Relaxed structures from a DFT study of these cases:
- the reaction O-[C3H9Si]* + MoCl5 → O-MoCl4* + [C3H9Si]Cl at a full inhibitor layer of (dimethylamino)trimethylsilane (bound by SiMe3(NMe2) + H* → SiC3H9* + C2H7N; 0.7 per nm²) on methylated amorphous SiO2 (a model of SiOCH), with 2.8 Si-CH3 and 1.4 OH per nm²
- the reaction O-H* + MoCl5 → O-MoCl4* + HCl at a full inhibitor layer of (dimethylamino)trimethylsilane (bound by SiMe3(NMe2) + H* → SiC3H9* + C2H7N; 0.7 per nm²) on methylated amorphous SiO2 (a model of SiOCH), with 2.8 Si-CH3 and 1.4 OH per nm²
- MoCl5 adsorbed on a full inhibitor layer of (dimethylamino)trimethylsilane (bound by SiMe3(NMe2) + H* → SiC3H9* + C2H7N; 0.7 per nm²) on methylated amorphous SiO2 (a model of SiOCH), with 2.8 Si-CH3 and 1.4 OH per nm²

They can include metastable forms and reference structures, such as a clean host or a free molecule. Learned potentials proposed many of the starting structures, and made any amorphous part.

A slab (C7Cl5H28MoO56Si30, net moment 1 μB), relaxed in r2SCAN+rVV10 with the first 34 atoms held:
127
Lattice="12.0481 0 0 -0.1842 12.0409 0 0 0 27.5" pbc="T T F"
H 6.495 8.504 6
H 1.397 2.37 6.221
H 5.891 4.253 6.189
H 11.44 11.547 6.235
O 0.269 11.591 6.618
O 0.771 2.226 6.933
O 8.161 3.645 7.092
H 10.633 4.226 7.212
Si 6.606 3.958 7.436
Si 6.571 8.685 7.449
Si 0.771 0.764 7.654
O 7.192 10.182 7.743
H 2.94 4.14 7.884
Si 9.444 3.98 8.027
O 5.941 2.668 8.148
O 7.549 7.546 8.092
O 5.076 8.57 8.086
O 2.237 0.405 8.21
O 6.488 5.182 8.481
O 9.145 0.083 8.704
O 11.695 0.874 8.784
O 9.067 5.368 8.81
O 3.884 10.753 8.875
O 9.703 2.679 8.951
Si 7.654 6.183 8.968
Si 7.948 10.878 9
Si 3.326 0.06 9.347
Si 10.2 1.178 9.301
Si 4.285 9.267 9.312
O 8.806 9.659 9.647
O 2.968 8.441 9.835
O 6.863 11.426 10.101
O 5.329 9.28 10.562
O 2.308 11.819 10.685
Si 3.019 4.298 9.331
O 3.024 5.893 9.463
O 4.474 1.163 9.663
Si 5.37 2.513 9.67
O 4.385 3.743 9.992
O 1.804 3.603 10.155
O 7.305 6.466 10.515
Si 2.855 7.021 10.576
O 6.543 2.631 10.805
O 10.332 1.089 10.904
Si 9.201 9.483 11.213
O 1.413 6.78 11.284
O 10.677 10.037 11.475
O 11.735 3.261 11.557
O 4.137 7.033 11.583
Si 1.307 3.315 11.672
O 9.021 7.969 11.719
Si 7.091 11.468 11.716
Si 10.477 2.327 11.938
O 9.05 3.151 11.878
Si 4.972 8.401 11.919
Si 7.583 2.413 12.035
Si 7.675 7.094 11.95
Si 2.006 0.293 12.131
O 7.935 0.848 12.055
O 8.172 10.35 12.098
O 1.972 1.926 12.215
O 0.32 11.826 12.345
O 6.412 7.968 12.518
O 1.71 4.57 12.651
O 5.863 11.274 12.748
Si 1.177 6.116 12.751
Si 11.426 10.605 12.788
O 3.982 9.248 12.872
O 7.998 5.961 13.029
O 0.252 9.34 13.286
O 2.746 11.62 13.253
O 10.775 1.805 13.424
O 11.721 6.109 13.363
O 7.069 2.763 13.533
H 9.218 3.889 13.707
O 1.945 7.181 13.726
O 10.398 11.235 13.887
Si 3.358 10.284 13.953
Si 1.135 8.477 14.334
Si 5.957 11.26 14.416
Si 10.317 0.693 14.513
O 9.193 4.277 14.593
Si 8.525 5.769 14.559
H 7.019 9.117 14.734
H 8.26 10.365 14.735
O 8.762 1.003 14.809
O 6.213 0.743 14.932
Si 7.376 1.869 14.902
Si 11.309 6.473 14.933
O 9.727 6.82 14.922
O 2.25 9.515 14.866
O 4.52 10.733 14.952
C 7.252 10.131 15.064
H 2.208 0.992 15.338
O 0.086 7.834 15.386
H 6.277 5.486 15.475
H 1.595 2.604 15.717
C 7.166 6.053 15.749
H 6.905 7.113 15.73
H 11.292 4.181 15.798
O 11.152 0.854 15.854
Cl 3.575 5.112 15.853
C 1.829 1.625 16.144
H 0.808 4.96 16.077
C 11.776 5.115 16.081
H 7.218 10.148 16.157
C 7.252 2.782 16.488
H 6.342 3.383 16.532
H 8.112 3.416 16.682
H 0.859 10.557 16.7
H 7.445 5.803 16.773
Cl 4.505 8.014 16.8
H 2.643 1.765 16.86
Si 0.332 0.88 16.958
H 11.486 5.363 17.106
H 7.184 2.03 17.278
C 0.473 11.174 17.513
Mo 3.434 6.236 17.785
H 11.608 10.707 17.891
H 11.568 2.929 18.087
Cl 1.678 7.498 18.276
H 1.216 11.158 18.315
C 11.783 1.903 18.392
Cl 2.445 4.374 18.74
H 10.869 1.476 18.813
H 0.483 1.944 19.187
Cl 5.161 5.996 19.188

A slab (C7Cl5H28MoO56Si30, net moment 1 μB), relaxed in r2SCAN+rVV10 with the first 34 atoms held:
127
Lattice="12.0481 0 0 -0.1842 12.0409 0 0 0 27.5" pbc="T T F"
H 6.495 8.504 6
H 1.397 2.37 6.221
H 5.891 4.253 6.189
H 11.44 11.547 6.235
O 0.269 11.591 6.618
O 0.771 2.226 6.933
O 8.161 3.645 7.092
H 10.633 4.226 7.212
Si 6.606 3.958 7.436
Si 6.571 8.685 7.449
Si 0.771 0.764 7.654
O 7.192 10.182 7.743
H 2.94 4.14 7.884
Si 9.444 3.98 8.027
O 5.941 2.668 8.148
O 7.549 7.546 8.092
O 5.076 8.57 8.086
O 2.237 0.405 8.21
O 6.488 5.182 8.481
O 9.145 0.083 8.704
O 11.695 0.874 8.784
O 9.067 5.368 8.81
O 3.884 10.753 8.875
O 9.703 2.679 8.951
Si 7.654 6.183 8.968
Si 7.948 10.878 9
Si 3.326 0.06 9.347
Si 10.2 1.178 9.301
Si 4.285 9.267 9.312
O 8.806 9.659 9.647
O 2.968 8.441 9.835
O 6.863 11.426 10.101
O 5.329 9.28 10.562
O 2.308 11.819 10.685
Si 3.015 4.3 9.332
O 3.012 5.894 9.472
O 4.473 1.164 9.663
Si 5.368 2.515 9.67
O 4.384 3.745 9.99
O 1.803 3.605 10.158
O 7.294 6.477 10.508
Si 2.851 7.025 10.584
O 6.539 2.632 10.809
O 10.322 1.082 10.904
Si 9.203 9.482 11.213
O 1.413 6.794 11.3
O 10.681 10.03 11.477
O 11.732 3.245 11.55
O 4.138 7.034 11.586
Si 1.302 3.315 11.674
O 9.018 7.968 11.719
Si 7.092 11.467 11.715
Si 10.471 2.319 11.937
O 9.048 3.149 11.876
Si 7.671 7.093 11.944
Si 4.972 8.402 11.919
Si 7.58 2.414 12.038
Si 2.004 0.299 12.128
O 7.929 0.848 12.058
O 8.176 10.352 12.096
O 1.985 1.933 12.217
O 0.305 11.86 12.32
O 6.412 7.969 12.522
O 1.677 4.574 12.657
O 5.864 11.267 12.748
Si 1.148 6.121 12.759
Si 11.442 10.619 12.773
O 3.98 9.247 12.873
O 7.991 5.938 12.999
O 0.328 9.387 13.244
O 11.679 6.137 13.341
O 2.723 11.608 13.26
O 10.764 1.806 13.428
O 7.075 2.761 13.54
H 9.232 3.883 13.727
O 1.915 7.163 13.762
O 10.416 11.232 13.885
Si 3.352 10.277 13.958
Si 1.127 8.49 14.333
Si 5.959 11.26 14.414
Si 10.321 0.687 14.515
Si 8.482 5.757 14.542
O 9.18 4.28 14.607
H 8.253 10.335 14.65
O 8.762 0.983 14.813
H 7 9.116 14.841
O 6.209 0.742 14.932
Si 7.382 1.863 14.908
Si 11.258 6.519 14.908
O 9.664 6.827 14.915
O 2.271 9.487 14.889
O 4.523 10.724 14.953
C 7.268 10.15 15.069
H 2.17 1.167 15.164
O -0.006 7.911 15.329
H 6.208 5.415 15.371
H 1.521 2.76 15.562
H 6.768 7.07 15.625
C 7.064 6.02 15.673
H 11.394 4.226 15.765
O 11.157 0.852 15.857
C 1.807 1.793 15.983
H 0.827 5.151 16.117
C 11.784 5.196 16.07
H 7.325 10.26 16.155
C 7.268 2.768 16.499
H 6.36 3.369 16.562
H 2.653 1.957 16.657
H 8.129 3.401 16.692
H 7.304 5.79 16.71
H 1.038 10.707 16.656
Si 0.392 0.991 16.889
H 11.429 5.416 17.08
Cl 3.54 5.033 17.176
H 7.211 2.009 17.284
Cl 4.848 8.586 17.515
C 0.673 11.33 17.474
Cl 1.765 7.551 17.949
H 11.87 10.821 17.932
H 11.495 3.004 17.976
H 1.471 11.382 18.22
C 11.875 2.04 18.319
Mo 3.887 6.843 18.464
H 11.078 1.543 18.877
H 0.649 2.234 19.012
Cl 5.875 5.881 19.147
Cl 3.271 6.857 20.624

A slab (C7Cl5H28MoO56Si30, net moment 1 μB), relaxed in r2SCAN+rVV10 with the first 34 atoms held:
127
Lattice="12.0481 0 0 -0.1842 12.0409 0 0 0 27.5" pbc="T T F"
H 6.495 8.504 6
H 1.397 2.37 6.221
H 5.891 4.253 6.189
H 11.44 11.547 6.235
O 0.269 11.591 6.618
O 0.771 2.226 6.933
O 8.161 3.645 7.092
H 10.633 4.226 7.212
Si 6.606 3.958 7.436
Si 6.571 8.685 7.449
Si 0.771 0.764 7.654
O 7.192 10.182 7.743
H 2.94 4.14 7.884
Si 9.444 3.98 8.027
O 5.941 2.668 8.148
O 7.549 7.546 8.092
O 5.076 8.57 8.086
O 2.237 0.405 8.21
O 6.488 5.182 8.481
O 9.145 0.083 8.704
O 11.695 0.874 8.784
O 9.067 5.368 8.81
O 3.884 10.753 8.875
O 9.703 2.679 8.951
Si 7.654 6.183 8.968
Si 7.948 10.878 9
Si 3.326 0.06 9.347
Si 10.2 1.178 9.301
Si 4.285 9.267 9.312
O 8.806 9.659 9.647
O 2.968 8.441 9.835
O 6.863 11.426 10.101
O 5.329 9.28 10.562
O 2.308 11.819 10.685
Si 3.019 4.299 9.331
O 3.023 5.894 9.466
O 4.474 1.163 9.663
Si 5.37 2.513 9.671
O 4.386 3.743 9.991
O 1.805 3.605 10.156
O 7.3 6.468 10.513
Si 2.853 7.022 10.578
O 6.541 2.63 10.809
O 10.33 1.088 10.903
Si 9.201 9.482 11.213
O 1.41 6.781 11.285
O 10.678 10.032 11.475
O 11.733 3.261 11.551
O 4.134 7.035 11.587
Si 1.304 3.316 11.671
O 9.019 7.967 11.718
Si 7.092 11.468 11.716
Si 10.476 2.327 11.935
O 9.049 3.151 11.876
Si 7.672 7.093 11.948
Si 4.97 8.404 11.92
Si 7.583 2.412 12.037
Si 2.005 0.294 12.131
O 7.936 0.847 12.057
O 8.173 10.349 12.097
O 1.971 1.928 12.216
O 0.317 11.83 12.336
O 6.409 7.967 12.518
O 1.702 4.571 12.654
O 5.865 11.272 12.749
Si 1.166 6.118 12.751
Si 11.429 10.606 12.783
O 3.981 9.252 12.871
O 7.992 5.956 13.022
O 0.265 9.348 13.279
O 2.739 11.621 13.257
O 10.776 1.808 13.421
O 11.711 6.114 13.362
O 7.075 2.761 13.538
H 9.227 3.891 13.705
O 1.938 7.177 13.732
O 10.401 11.235 13.883
Si 3.356 10.286 13.955
Si 1.133 8.481 14.336
Si 5.961 11.256 14.417
Si 10.328 0.693 14.511
O 9.199 4.281 14.59
Si 8.519 5.767 14.553
H 7.027 9.113 14.736
H 8.263 10.365 14.732
O 8.773 1.002 14.815
O 6.222 0.738 14.935
Si 7.386 1.864 14.906
Si 11.296 6.485 14.931
O 9.711 6.828 14.917
O 2.255 9.509 14.869
O 4.521 10.733 14.952
C 7.256 10.128 15.064
H 2.232 1.088 15.36
O 0.071 7.847 15.38
H 6.301 5.387 15.472
C 7.144 6.025 15.731
H 6.811 7.063 15.673
O 11.176 0.853 15.842
H 1.564 2.677 15.752
H 11.283 4.196 15.81
Cl 3.566 5.151 15.759
H 0.794 4.986 16.089
C 11.761 5.134 16.088
C 1.825 1.701 16.169
H 7.227 10.146 16.157
C 7.264 2.769 16.497
H 6.336 3.339 16.565
H 8.106 3.43 16.68
H 0.967 10.614 16.695
H 7.431 5.83 16.765
H 2.626 1.852 16.899
Si 0.341 0.903 16.962
Cl 4.513 8.076 17.008
H 11.471 5.39 17.11
H 7.238 2.01 17.282
C 0.531 11.205 17.502
Mo 3.495 6.146 17.73
H 11.675 10.696 17.845
H 11.537 2.934 18.097
Cl 1.732 7.41 18.299
H 1.248 11.203 18.327
C 11.75 1.905 18.393
H 10.829 1.467 18.784
Cl 2.444 4.366 18.759
Cl 5.21 5.85 19.149
H 0.428 1.939 19.209

A slab (C7H28O56Si30), relaxed in r2SCAN+rVV10 with the first 34 atoms held:
121
Lattice="12.0481 0 0 -0.1842 12.0409 0 0 0 27.5" pbc="T T F"
H 6.495 8.504 6
H 1.397 2.37 6.221
H 5.891 4.253 6.189
H 11.44 11.547 6.235
O 0.269 11.591 6.618
O 0.771 2.226 6.933
O 8.161 3.645 7.092
H 10.633 4.226 7.212
Si 6.606 3.958 7.436
Si 6.571 8.685 7.449
Si 0.771 0.764 7.654
O 7.192 10.182 7.743
H 2.94 4.14 7.884
Si 9.444 3.98 8.027
O 5.941 2.668 8.148
O 7.549 7.546 8.092
O 5.076 8.57 8.086
O 2.237 0.405 8.21
O 6.488 5.182 8.481
O 9.145 0.083 8.704
O 11.695 0.874 8.784
O 9.067 5.368 8.81
O 3.884 10.753 8.875
O 9.703 2.679 8.951
Si 7.654 6.183 8.968
Si 7.948 10.878 9
Si 3.326 0.06 9.347
Si 10.2 1.178 9.301
Si 4.285 9.267 9.312
O 8.806 9.659 9.647
O 2.968 8.441 9.835
O 6.863 11.426 10.101
O 5.329 9.28 10.562
O 2.308 11.819 10.685
Si 3.016 4.299 9.331
O 3.014 5.894 9.466
O 4.473 1.164 9.663
Si 5.368 2.515 9.67
O 4.384 3.745 9.99
O 1.804 3.603 10.155
O 7.305 6.466 10.515
Si 2.85 7.023 10.579
O 6.538 2.63 10.808
O 10.324 1.086 10.904
Si 9.201 9.484 11.213
O 1.408 6.787 11.289
O 11.728 3.256 11.544
O 10.677 10.037 11.481
O 4.136 7.031 11.582
Si 1.299 3.315 11.669
O 9.021 7.969 11.719
Si 7.09 11.468 11.715
Si 10.47 2.327 11.934
O 9.044 3.152 11.879
Si 7.676 7.092 11.949
Si 4.97 8.399 11.916
Si 7.578 2.413 12.038
Si 2.006 0.296 12.131
O 7.931 0.848 12.059
O 8.172 10.35 12.098
O 1.972 1.93 12.216
O 0.315 11.839 12.337
O 6.41 7.964 12.517
O 1.68 4.573 12.652
O 5.861 11.271 12.745
Si 1.154 6.121 12.753
Si 11.432 10.612 12.786
O 3.979 9.246 12.867
O 8.002 5.96 13.028
O 0.279 9.36 13.277
O 2.738 11.614 13.256
O 10.773 1.813 13.423
O 11.693 6.132 13.355
O 7.068 2.759 13.538
H 9.213 3.888 13.74
O 1.927 7.17 13.742
O 10.409 11.241 13.891
Si 3.357 10.278 13.953
Si 1.132 8.481 14.339
Si 5.961 11.25 14.412
Si 10.322 0.7 14.512
O 9.176 4.283 14.622
Si 8.498 5.772 14.57
H 7.081 9.124 14.66
O 8.766 1.003 14.812
H 8.275 10.409 14.765
O 6.217 0.73 14.936
Si 7.377 1.861 14.905
Si 11.292 6.496 14.931
O 2.264 9.498 14.876
O 9.7 6.816 14.953
C 7.265 10.126 15.049
O 4.526 10.717 14.95
H 2.271 1.009 15.31
H 6.238 5.427 15.434
O 0.054 7.866 15.376
H 1.543 2.606 15.488
C 7.091 6.045 15.716
H 6.781 7.09 15.659
H 11.385 4.196 15.788
O 11.155 0.871 15.855
C 1.831 1.702 16.03
H 0.864 5.065 16.058
C 11.823 5.153 16.069
H 7.199 10.089 16.139
C 7.251 2.763 16.497
H 6.32 3.326 16.564
H 2.619 1.975 16.738
H 8.089 3.429 16.679
H 0.837 10.615 16.672
H 7.35 5.832 16.754
Si 0.373 0.951 16.911
H 11.525 5.388 17.094
H 7.23 2.003 17.281
C 0.565 11.271 17.5
H 11.702 3.045 18.031
H 11.754 10.831 18.011
H 1.406 11.273 18.199
C 11.869 2.011 18.338
H 10.937 1.63 18.761
H 0.57 2.015 19.133

A slab (C7H28O56Si30), relaxed in r2SCAN+rVV10 with the first 34 atoms held:
121
Lattice="12.0481 0 0 -0.1842 12.0409 0 0 0 27.5" pbc="T T F"
H 6.495 8.504 6
H 1.397 2.37 6.221
H 5.891 4.253 6.189
H 11.44 11.547 6.235
O 0.269 11.591 6.618
O 0.771 2.226 6.933
O 8.161 3.645 7.092
H 10.633 4.226 7.212
Si 6.606 3.958 7.436
Si 6.571 8.685 7.449
Si 0.771 0.764 7.654
O 7.192 10.182 7.743
H 2.94 4.14 7.884
Si 9.444 3.98 8.027
O 5.941 2.668 8.148
O 7.549 7.546 8.092
O 5.076 8.57 8.086
O 2.237 0.405 8.21
O 6.488 5.182 8.481
O 9.145 0.083 8.704
O 11.695 0.874 8.784
O 9.067 5.368 8.81
O 3.884 10.753 8.875
O 9.703 2.679 8.951
Si 7.654 6.183 8.968
Si 7.948 10.878 9
Si 3.326 0.06 9.347
Si 10.2 1.178 9.301
Si 4.285 9.267 9.312
O 8.806 9.659 9.647
O 2.968 8.441 9.835
O 6.863 11.426 10.101
O 5.329 9.28 10.562
O 2.308 11.819 10.685
Si 3.015 4.299 9.332
O 3.012 5.894 9.469
O 4.474 1.164 9.664
Si 5.368 2.515 9.671
O 4.383 3.745 9.99
O 1.802 3.604 10.157
O 7.305 6.467 10.515
Si 2.851 7.024 10.581
O 6.539 2.632 10.81
O 10.326 1.085 10.904
Si 9.204 9.481 11.211
O 1.411 6.79 11.295
O 10.684 10.027 11.469
O 11.73 3.253 11.553
O 4.137 7.033 11.584
Si 1.3 3.316 11.672
O 9.02 7.968 11.721
Si 7.093 11.467 11.714
Si 10.472 2.321 11.939
O 9.048 3.151 11.881
Si 4.97 8.403 11.918
Si 7.581 2.414 12.038
Si 7.673 7.094 11.951
Si 2.005 0.297 12.129
O 7.932 0.848 12.057
O 8.179 10.353 12.095
O 1.974 1.93 12.216
O 0.314 11.838 12.332
O 6.41 7.97 12.518
O 1.682 4.573 12.655
O 5.864 11.269 12.746
Si 1.158 6.122 12.758
Si 11.437 10.604 12.775
O 3.977 9.25 12.867
O 7.991 5.961 13.032
O 0.291 9.357 13.264
O 2.737 11.618 13.257
O 10.771 1.802 13.427
O 11.696 6.133 13.359
O 7.076 2.758 13.541
H 9.218 3.895 13.737
O 1.93 7.169 13.75
O 10.404 11.225 13.875
Si 3.357 10.282 13.954
Si 1.135 8.484 14.338
Si 5.961 11.253 14.412
Si 10.321 0.678 14.508
O 9.183 4.29 14.618
Si 8.498 5.775 14.57
H 8.262 10.351 14.667
O 8.765 0.982 14.808
H 7.018 9.113 14.765
O 6.213 0.735 14.933
Si 7.384 1.855 14.904
Si 11.287 6.507 14.93
O 9.696 6.828 14.942
O 2.264 9.504 14.877
O 4.526 10.719 14.951
C 7.269 10.136 15.051
H 2.182 1.126 15.201
H 6.225 5.473 15.425
O 0.048 7.879 15.371
H 1.484 2.721 15.486
C 7.104 6.038 15.736
H 6.838 7.097 15.748
H 11.409 4.206 15.775
O 11.155 0.822 15.853
C 1.788 1.791 15.972
H 0.85 5.115 16.12
C 11.808 5.172 16.081
H 7.29 10.193 16.141
C 7.281 2.755 16.498
H 2.615 2.021 16.649
H 6.389 3.378 16.555
H 8.158 3.365 16.694
H 1.094 10.732 16.722
H 7.361 5.751 16.756
Si 0.38 0.995 16.891
H 11.457 5.39 17.093
H 7.201 1.995 17.279
C 0.68 11.355 17.516
H 11.453 3.015 17.947
H 11.872 10.83 17.945
C 11.829 2.055 18.301
H 1.442 11.439 18.295
H 11.021 1.554 18.84
H 0.585 2.252 19.015

A slab (C7Cl5H28MoO56Si30, net moment 1 μB), relaxed in r2SCAN+rVV10 with the first 34 atoms held:
127
Lattice="12.0481 0 0 -0.1842 12.0409 0 0 0 27.5" pbc="T T F"
H 6.495 8.504 6
H 1.397 2.37 6.221
H 5.891 4.253 6.189
H 11.44 11.547 6.235
O 0.269 11.591 6.618
O 0.771 2.226 6.933
O 8.161 3.645 7.092
H 10.633 4.226 7.212
Si 6.606 3.958 7.436
Si 6.571 8.685 7.449
Si 0.771 0.764 7.654
O 7.192 10.182 7.743
H 2.94 4.14 7.884
Si 9.444 3.98 8.027
O 5.941 2.668 8.148
O 7.549 7.546 8.092
O 5.076 8.57 8.086
O 2.237 0.405 8.21
O 6.488 5.182 8.481
O 9.145 0.083 8.704
O 11.695 0.874 8.784
O 9.067 5.368 8.81
O 3.884 10.753 8.875
O 9.703 2.679 8.951
Si 7.654 6.183 8.968
Si 7.948 10.878 9
Si 3.326 0.06 9.347
Si 10.2 1.178 9.301
Si 4.285 9.267 9.312
O 8.806 9.659 9.647
O 2.968 8.441 9.835
O 6.863 11.426 10.101
O 5.329 9.28 10.562
O 2.308 11.819 10.685
Si 3.024 4.307 9.322
O 3.085 5.905 9.405
O 4.469 1.159 9.654
Si 5.356 2.509 9.656
O 4.375 3.734 9.993
O 1.799 3.664 10.165
Si 2.872 7.007 10.534
O 7.355 6.389 10.553
O 6.534 2.613 10.761
O 10.312 1.094 10.911
O 1.399 6.759 11.159
Si 9.196 9.483 11.222
O 11.707 3.265 11.497
O 10.656 10.062 11.539
O 4.137 7.013 11.562
O 9.008 3.187 11.737
Si 1.269 3.343 11.664
O 9.008 7.963 11.733
Si 7.088 11.477 11.712
Si 10.421 2.383 11.904
Si 4.965 8.387 11.901
Si 7.574 2.453 11.987
Si 7.687 7.051 11.983
Si 1.997 0.31 12.129
O 7.881 0.87 12.109
O 8.172 10.362 12.093
O 1.959 1.954 12.199
O 0.3 11.879 12.379
O 6.41 7.946 12.483
Si 1.083 6.191 12.642
O 1.576 4.623 12.655
O 5.85 11.193 12.707
O 3.967 9.217 12.855
Si 11.338 10.722 12.855
O 11.589 6.326 13.146
O 7.978 6.016 13.217
O 2.75 11.604 13.23
O 10.669 1.958 13.432
O 7.035 2.9 13.444
O 0.124 9.48 13.472
O 1.861 7.26 13.6
Si 3.363 10.266 13.936
O 10.273 11.429 13.878
Si 1.097 8.517 14.34
H 7.732 9.527 14.425
Si 5.965 11.248 14.368
Si 10.19 0.881 14.545
O 6.137 0.763 14.744
Si 11.175 6.604 14.726
Si 7.173 1.997 14.82
Si 8.222 6.457 14.782
O 9.66 7.211 14.766
H 6.199 7.892 14.827
O 8.66 1.304 14.915
O 2.267 9.494 14.861
O 4.557 10.664 14.924
C 7.361 10.296 15.098
H 10.877 4.18 15.172
H 1.836 0.198 15.264
H 0.481 4.745 15.377
H 5.958 6.249 15.398
C 6.634 7.112 15.44
O 0.105 7.754 15.374
H 8.198 10.939 15.355
C 11.48 4.996 15.572
O 11.05 1.022 15.879
H 5.375 2.982 15.928
O 8.57 5.273 15.97
H 7.017 9.832 16.022
H 11.285 10.08 16.132
C 6.441 2.987 16.181
C 1.756 0.565 16.287
H 1.998 1.631 16.27
H 6.761 4.016 16.251
H 6.699 7.444 16.472
H 11.39 5.013 16.658
H 2.52 0.057 16.88
Si 0.044 0.303 16.96
C 11.421 10.556 17.104
H 6.543 2.51 17.154
H 10.469 10.472 17.636
H 0.112 9.973 17.658
Cl 9.285 2.975 17.796
Mo 8.984 5.274 17.752
Cl 8.954 7.592 17.878
H 8.221 0.997 18.204
Cl 7.555 11.85 18.352
C 11.954 1.126 18.619
H 0.075 2.203 18.564
Cl 7.114 5.143 18.964
H 10.983 0.96 19.087
Cl 10.818 5.392 19.107
H 0.667 0.703 19.282

A slab (C7Cl4H27MoO56Si30, net moment 1 μB), relaxed in r2SCAN+rVV10 with the first 34 atoms held:
125
Lattice="12.0481 0 0 -0.1842 12.0409 0 0 0 27.5" pbc="T T F"
H 6.495 8.504 6
H 1.397 2.37 6.221
H 5.891 4.253 6.189
H 11.44 11.547 6.235
O 0.269 11.591 6.618
O 0.771 2.226 6.933
O 8.161 3.645 7.092
H 10.633 4.226 7.212
Si 6.606 3.958 7.436
Si 6.571 8.685 7.449
Si 0.771 0.764 7.654
O 7.192 10.182 7.743
H 2.94 4.14 7.884
Si 9.444 3.98 8.027
O 5.941 2.668 8.148
O 7.549 7.546 8.092
O 5.076 8.57 8.086
O 2.237 0.405 8.21
O 6.488 5.182 8.481
O 9.145 0.083 8.704
O 11.695 0.874 8.784
O 9.067 5.368 8.81
O 3.884 10.753 8.875
O 9.703 2.679 8.951
Si 7.654 6.183 8.968
Si 7.948 10.878 9
Si 3.326 0.06 9.347
Si 10.2 1.178 9.301
Si 4.285 9.267 9.312
O 8.806 9.659 9.647
O 2.968 8.441 9.835
O 6.863 11.426 10.101
O 5.329 9.28 10.562
O 2.308 11.819 10.685
Si 2.995 4.308 9.324
O 3.009 5.904 9.452
O 4.472 1.169 9.668
Si 5.351 2.535 9.659
O 4.357 3.754 9.978
O 1.788 3.619 10.154
O 7.357 6.374 10.551
Si 2.839 7.024 10.571
O 6.526 2.742 10.765
O 10.327 1.079 10.904
Si 9.22 9.484 11.211
O 1.39 6.799 11.259
O 11.724 3.261 11.524
O 10.723 9.966 11.483
O 4.114 7.04 11.589
O 9.065 3.204 11.739
Si 1.285 3.322 11.667
O 8.998 7.972 11.731
Si 7.121 11.503 11.725
Si 10.451 2.355 11.906
Si 4.957 8.406 11.907
O 7.853 0.941 11.964
Si 7.599 2.524 11.955
Si 7.677 7.064 11.964
Si 2.006 0.297 12.132
O 8.255 10.426 12.09
O 1.959 1.933 12.211
O 0.324 11.814 12.333
O 6.41 7.966 12.441
O 1.631 4.591 12.65
Si 1.124 6.147 12.725
Si 11.449 10.584 12.789
O 4.02 9.265 12.894
O 5.986 11.233 12.853
O 7.944 6.065 13.233
O 11.647 6.241 13.28
O 2.743 11.613 13.254
O 10.736 1.831 13.4
O 0.281 9.353 13.353
O 7.149 2.947 13.459
O 1.941 7.163 13.712
O 10.412 11.226 13.869
Si 3.38 10.297 13.971
Si 10.21 0.682 14.419
Si 1.173 8.456 14.369
O 8.616 0.914 14.489
Si 5.941 11.446 14.508
H 6.594 8.598 14.599
Si 7.365 1.942 14.744
Si 8.158 6.661 14.743
O 6.039 1.001 14.773
Si 11.189 6.581 14.84
O 9.677 7.2 14.809
O 2.31 9.477 14.891
O 4.532 10.788 14.969
H 5.85 7.081 15.09
H 8.065 10.21 15.105
C 6.734 7.717 15.206
H 10.736 4.23 15.324
O 0.122 7.779 15.408
C 7.245 10.717 15.613
H 0.334 4.675 15.746
H 1.495 11.975 15.654
C 11.343 5.013 15.788
O 10.844 0.93 15.859
O 8.074 5.594 16.064
H 7.682 11.516 16.208
H 1.776 1.557 16.336
H 6.782 8.026 16.251
H 6.766 10.028 16.303
C 7.635 2.684 16.383
H 8.586 3.21 16.448
C 1.512 0.52 16.56
H 11.243 10.019 16.579
H 6.825 3.333 16.699
H 11.057 5.113 16.833
Si 11.789 0.378 17.106
H 7.679 1.844 17.083
H 2.208 0.151 17.316
C 11.129 10.656 17.46
Cl 5.5 5.22 17.678
Mo 7.676 6.032 17.796
H 10.086 10.584 17.78
Cl 9.719 7.1 18.11
H 11.635 2.533 18.302
H 11.745 10.225 18.253
C 11.423 1.49 18.55
H 10.371 1.424 18.84
Cl 6.776 7.831 18.862
Cl 8.265 4.45 19.258
H 12.026 1.226 19.422
